Relaxed surfaces of NbO2 (P42/mnm)

Miller indices refer to the conventional cell with roughly a = 5.0 Å, c = 2.9 Å. A slab's termination, or an adsorbate's site, needn't be the most stable one. Unless it was free, the lattice is the bulk crystal's, which may come from another functional.

A (100) slab (6 Nb and 12 O atoms, net moment 1.2 μB), relaxed in r2SCAN:
18
Lattice="2.8947 0 0 0 4.9402 0 0 0 29.2322" pbc="T T F"
O 1.447 4.429 7.318
Nb 0 4.857 8.519
O 1.447 1.166 9.257
O 0 3.508 9.826
Nb 1.447 2.379 10.937
O 0 1.235 11.873
O 1.447 3.75 12.329
Nb 0 4.837 13.387
O 1.447 0.984 14.398
O 0 3.454 14.834
Nb 1.447 2.366 15.845
O 0 1.28 16.903
O 1.447 3.705 17.359
Nb 0 4.85 18.295
O 1.447 1.038 19.406
O 0 3.636 19.975
Nb 1.447 2.387 20.713
O 0 1.959 21.914

A (110) slab (6 Nb and 12 O atoms, net moment 1 μB), relaxed in r2SCAN:
18
Lattice="2.8947 0 0 0 6.9865 0 0 0 24.7388" pbc="T T F"
O 0 0 7.555
O 1.447 2.07 8.646
O 1.447 4.916 8.646
Nb 1.447 0 8.756
Nb 0 3.493 8.995
O 0 0 10.258
O 0 3.493 10.854
Nb 0 0 12.369
O 1.447 1.49 12.369
Nb 1.447 3.493 12.369
O 1.447 5.496 12.369
O 0 3.493 13.885
O 0 0 14.481
Nb 0 3.493 15.744
Nb 1.447 0 15.982
O 1.447 2.07 16.093
O 1.447 4.916 16.093
O 0 0 17.184

A (101) slab (10 Nb and 20 O atoms, net moment 0.7 μB), relaxed in r2SCAN with the first 10 atoms held:
30
Lattice="4.9402 0 0 0 5.7258 0 0 0 26.2051" pbc="T T F"
O 1.419 1.702 11.323
O 1.051 4.565 11.323
O 3.889 2.752 12.385
O 3.521 5.615 12.385
Nb 2.47 1.527 13.103
Nb 0 4.39 13.103
O 1.051 0.303 13.82
O 1.419 3.166 13.82
O 3.521 1.352 14.883
O 3.889 4.215 14.883
O 3.582 2.57 7.362
O 3.828 5.432 7.362
Nb 4.738 1.406 8.202
Nb 2.672 4.269 8.202
O 1.373 0.087 8.61
O 1.097 2.95 8.61
O 3.825 1.252 9.966
O 3.585 4.115 9.966
Nb 0.094 2.799 10.457
Nb 2.376 5.662 10.457
Nb 4.846 0.255 15.749
Nb 2.564 3.118 15.749
O 1.115 1.803 16.239
O 1.355 4.665 16.239
O 3.843 0.105 17.595
O 3.567 2.968 17.595
Nb 0.202 1.649 18.003
Nb 2.268 4.512 18.003
O 1.358 0.485 18.843
O 1.112 3.348 18.843

A (210) slab (10 Nb and 20 O atoms, net moment 2.3 μB), relaxed in r2SCAN with the first 12 atoms held:
30
Lattice="2.8947 0 0 0 11.0466 0 0 0 26.6018" pbc="T T F"
Nb 1.447 1.105 11.174
O 1.447 3.009 11.809
O 0 8.203 11.973
Nb 0 4.419 12.279
O 0 0.635 12.584
O 1.447 5.829 12.749
Nb 1.447 7.733 13.383
O 1.447 9.637 14.018
O 0 3.784 14.183
Nb 0 0 14.488
O 0 7.263 14.793
O 1.447 1.41 14.958
O 1.447 1.454 7.02
O 0 6.043 7.741
Nb 0 2.333 7.953
O 1.447 3.751 8.154
Nb 1.447 5.695 8.891
O 1.447 7.68 9.395
O 0 1.648 9.695
Nb 0 8.869 10.22
O 1.447 10.336 10.204
O 0 5.179 10.286
Nb 1.447 3.276 15.615
O 1.447 5.198 16.429
O 0 10.355 16.442
Nb 0 6.627 16.564
O 0 2.893 16.751
O 1.447 7.749 17.586
Nb 1.447 9.702 17.771
O 0 10.111 18.995
